Relaxed structures from a DFT study of the L12 Al3Sc(111) / 3 atomic planes of N-terminated rock-salt TiN(111) / L12 Al3Sc(111) junction

They can include metastable forms and reference structures, such as a clean host or a free molecule. Learned potentials proposed many of the starting structures, and made any amorphous part.

The stack (30 Al, 8 N, 10 Sc and 4 Ti atoms), relaxed in r2SCAN under constraints:
52
Lattice="5.848 0 0 -2.924 5.0645 0 0 0 38" pbc="T T F"
Al 1.462 0.844 6.5
Al 4.386 0.844 6.5
Sc 0 3.376 6.5
Al 2.924 3.376 6.5
Al 0 1.688 8.849
Sc 2.924 1.688 8.849
Al -1.462 4.22 8.849
Al 1.462 4.22 8.849
Al 2.922 0 11.209
Sc 5.846 0 11.236
Al 1.459 2.532 11.209
Al 4.384 2.532 11.209
Al 1.443 0.838 13.578
Al 4.4 0.838 13.579
Sc -0.003 3.379 13.587
Al 2.922 3.393 13.578
Sc 2.92 1.683 15.846
Al -0.002 1.738 16.027
Al -1.418 4.196 16.018
Al 1.412 4.195 16.018
N 5.845 0.004 17.014
N -1.42 2.552 17.153
N 1.414 2.552 17.155
N -0.003 5.022 17.175
Ti 1.479 0.846 18.427
Ti 4.363 0.846 18.426
Ti 2.921 3.369 18.38
Ti -0.003 3.388 18.473
N 2.921 1.735 19.679
N -1.51 4.205 19.7
N 1.504 4.205 19.699
N -0.003 1.689 19.839
Al 1.506 2.562 20.835
Al 4.336 2.561 20.836
Al 2.92 5.019 20.827
Sc 2.921 0.009 21.007
Al 1.442 0.855 23.275
Al 4.399 0.855 23.275
Al -0.004 3.364 23.275
Sc 2.921 3.378 23.266
Sc -0.004 1.692 25.618
Al 2.92 1.693 25.645
Al -1.467 4.225 25.644
Al 1.459 4.225 25.644
Sc 2.918 0.004 28.004
Al 5.842 0.004 28.004
Al 1.456 2.537 28.004
Al 4.38 2.537 28.004
Al 1.456 0.848 30.353
Al 4.38 0.848 30.353
Al -0.006 3.381 30.353
Sc 2.918 3.381 30.353

The stack (30 Al, 8 N, 10 Sc and 4 Ti atoms), relaxed in r2SCAN under constraints:
52
Lattice="5.848 0 0 -2.924 5.0645 0 0 0 38" pbc="T T F"
Al 1.462 0.844 6.5
Al 4.386 0.844 6.5
Sc 0 3.376 6.5
Al 2.924 3.376 6.5
Al 0 1.688 8.849
Sc 2.924 1.688 8.849
Al -1.462 4.22 8.849
Al 1.462 4.22 8.849
Al 2.922 0 11.208
Sc 5.846 0.001 11.237
Al 1.46 2.532 11.209
Al 4.384 2.533 11.208
Al 1.444 0.836 13.579
Al 4.399 0.836 13.58
Sc -0.003 3.377 13.584
Al 2.922 3.396 13.578
Sc 2.92 1.69 15.859
Al -0.003 1.738 16.017
Al -1.424 4.198 16.017
Al 1.416 4.198 16.018
N 5.844 0.002 17.033
N -1.432 2.554 17.151
N 1.425 2.554 17.151
N -0.004 5.029 17.153
Ti 1.458 0.846 18.427
Ti 4.382 0.846 18.427
Ti -0.004 3.378 18.427
Ti 2.92 3.378 18.427
N -0.005 1.727 19.702
N -1.433 4.202 19.703
N 1.424 4.202 19.704
N 2.919 1.689 19.822
Al -1.424 2.558 20.837
Al 1.415 2.558 20.837
Al -0.005 5.018 20.838
Sc 5.844 0.002 20.996
Al 1.472 0.856 23.276
Al 4.364 0.855 23.275
Sc -0.006 3.379 23.271
Al 2.918 3.361 23.276
Al -0.006 1.692 25.646
Sc 2.917 1.691 25.618
Al -1.468 4.224 25.646
Al 1.455 4.223 25.646
Al 2.916 0.003 28.006
Sc 5.84 0.003 28.006
Al 1.454 2.536 28.006
Al 4.377 2.536 28.006
Al 1.454 0.847 30.354
Al 4.378 0.847 30.354
Sc -0.008 3.38 30.354
Al 2.916 3.38 30.354

The stack (30 Al, 8 N, 10 Sc and 4 Ti atoms), relaxed in r2SCAN under constraints:
52
Lattice="5.848 0 0 -2.924 5.0645 0 0 0 38" pbc="T T F"
Al 1.462 0.844 6.5
Al 4.386 0.844 6.5
Sc 0 3.376 6.5
Al 2.924 3.376 6.5
Al 0 1.688 8.849
Sc 2.924 1.688 8.849
Al -1.462 4.22 8.849
Al 1.462 4.22 8.849
Al 2.922 0 11.21
Sc 5.846 0.001 11.237
Al 1.46 2.532 11.211
Al 4.384 2.532 11.21
Al 1.444 0.838 13.579
Al 4.399 0.837 13.58
Sc -0.003 3.378 13.591
Al 2.922 3.395 13.578
Sc 2.921 1.69 15.85
Al -0.003 1.744 16.036
Al -1.426 4.199 16.02
Al 1.42 4.198 16.021
N -0.003 0.008 17.016
N -1.425 2.561 17.155
N 1.419 2.561 17.157
N -0.003 5.026 17.161
Ti 1.495 0.847 18.424
Ti 4.346 0.847 18.424
Ti 2.921 3.373 18.409
Ti -0.004 3.415 18.465
N -0.003 1.69 19.664
N 2.92 1.761 19.739
N -1.526 4.199 19.759
N 1.519 4.199 19.759
Al -0.004 0.047 20.808
Al -1.435 2.523 20.817
Al 1.428 2.524 20.817
Sc 2.919 0.016 21.054
Sc -0.003 1.704 23.242
Al 2.923 1.739 23.345
Al -1.494 4.221 23.347
Al 1.489 4.221 23.345
Al 1.456 0.862 25.675
Al 4.388 0.862 25.676
Al -0.002 3.389 25.675
Sc 2.922 3.393 25.684
Al -0.001 0.016 28.048
Sc 2.923 0.016 28.048
Al -1.463 2.549 28.048
Al 1.461 2.549 28.048
Sc -0.001 1.705 30.396
Al 2.923 1.705 30.396
Al -1.463 4.237 30.396
Al 1.461 4.237 30.396

The stack (30 Al, 8 N, 10 Sc and 4 Ti atoms), relaxed in r2SCAN under constraints:
52
Lattice="5.848 0 0 -2.924 5.0645 0 0 0 38" pbc="T T F"
Al 1.462 0.844 6.5
Al 4.386 0.844 6.5
Sc 0 3.376 6.5
Al 2.924 3.376 6.5
Al 0 1.688 8.849
Sc 2.924 1.688 8.849
Al -1.462 4.22 8.849
Al 1.462 4.22 8.849
Sc 5.847 0 11.213
Al -1.459 2.534 11.22
Al 1.456 2.534 11.221
Al -0.002 5.06 11.221
Al 1.431 0.828 13.55
Al 4.414 0.829 13.551
Al 2.923 3.412 13.552
Sc -0.002 3.376 13.654
Sc 2.921 1.687 15.843
Al -0.003 1.718 16.089
Al -1.434 4.194 16.079
Al 1.43 4.195 16.08
N 1.399 0.804 17.138
N 4.445 0.805 17.138
N -0.002 3.36 17.232
N 2.921 3.432 17.158
Ti 2.922 0.021 18.431
Ti 1.497 2.518 18.473
Ti 4.348 2.518 18.473
Ti 2.923 5.044 18.487
N 2.923 1.632 19.736
N -1.424 4.231 19.741
N 1.42 4.231 19.74
N -0.002 1.679 19.88
Al 1.499 0.805 20.876
Al 4.345 0.804 20.875
Al -0.001 3.414 20.86
Sc 2.922 3.361 21.047
Al 5.847 0 23.318
Al -1.447 2.507 23.316
Al 1.446 2.508 23.317
Sc -0.002 5.048 23.305
Sc 0 1.671 25.659
Al 2.923 1.67 25.686
Al -1.462 4.202 25.686
Al 1.461 4.202 25.685
Al 1.463 0.826 28.048
Al 4.387 0.826 28.048
Al 0.001 3.358 28.048
Sc 2.925 3.358 28.048
Al 1.463 2.514 30.396
Al 4.387 2.514 30.396
Sc 0.001 5.046 30.396
Al 2.925 5.046 30.396

One of the parted halves (15 Al, 8 N, 5 Sc and 4 Ti atoms), relaxed in r2SCAN with the first 8 atoms held:
32
Lattice="5.848 0 0 -2.924 5.0645 0 0 0 38" pbc="T T F"
Al 1.462 0.844 6.5
Al 4.386 0.844 6.5
Sc 0 3.376 6.5
Al 2.924 3.376 6.5
Al 0 1.688 8.849
Sc 2.924 1.688 8.849
Al -1.462 4.22 8.849
Al 1.462 4.22 8.849
Sc 0 0.003 11.216
Al 2.924 0.004 11.223
Al 1.465 2.533 11.223
Al 4.384 2.533 11.222
Al 1.441 0.834 13.573
Al 4.406 0.834 13.572
Sc -0.002 3.377 13.601
Al 2.924 3.403 13.568
Sc 2.921 1.693 15.985
Al -0.003 1.748 16.168
Al -1.416 4.197 16.169
Al 1.41 4.197 16.17
N -0.003 0.004 16.909
N -1.447 2.547 17.13
N 1.441 2.547 17.131
N -0.003 5.049 17.131
Ti 1.475 0.858 18.676
Ti 4.367 0.858 18.676
Ti -0.003 3.381 18.687
Ti 2.921 3.362 18.676
N -0.003 1.678 19.455
N 2.921 1.693 19.502
N -1.478 4.233 19.455
N 1.472 4.233 19.455

One of the parted halves (15 Al and 5 Sc atoms), relaxed in r2SCAN with the first 8 atoms held:
20
Lattice="5.848 0 0 -2.924 5.0645 0 0 0 38" pbc="T T F"
Sc 2.918 0.004 28.004
Al 5.842 0.004 28.004
Al 1.456 2.537 28.004
Al 4.38 2.537 28.004
Al 1.456 0.848 30.353
Al 4.38 0.848 30.353
Al -0.006 3.381 30.353
Sc 2.918 3.381 30.353
Al -0.001 0.04 20.821
Al -1.431 2.516 20.816
Al 1.422 2.513 20.819
Sc 2.92 0.001 20.969
Al 1.43 0.861 23.249
Al 4.405 0.861 23.251
Al -0.007 3.348 23.253
Sc 2.917 3.378 23.299
Sc -0.006 1.691 25.633
Al 2.918 1.686 25.639
Al -1.464 4.226 25.638
Al 1.451 4.226 25.639
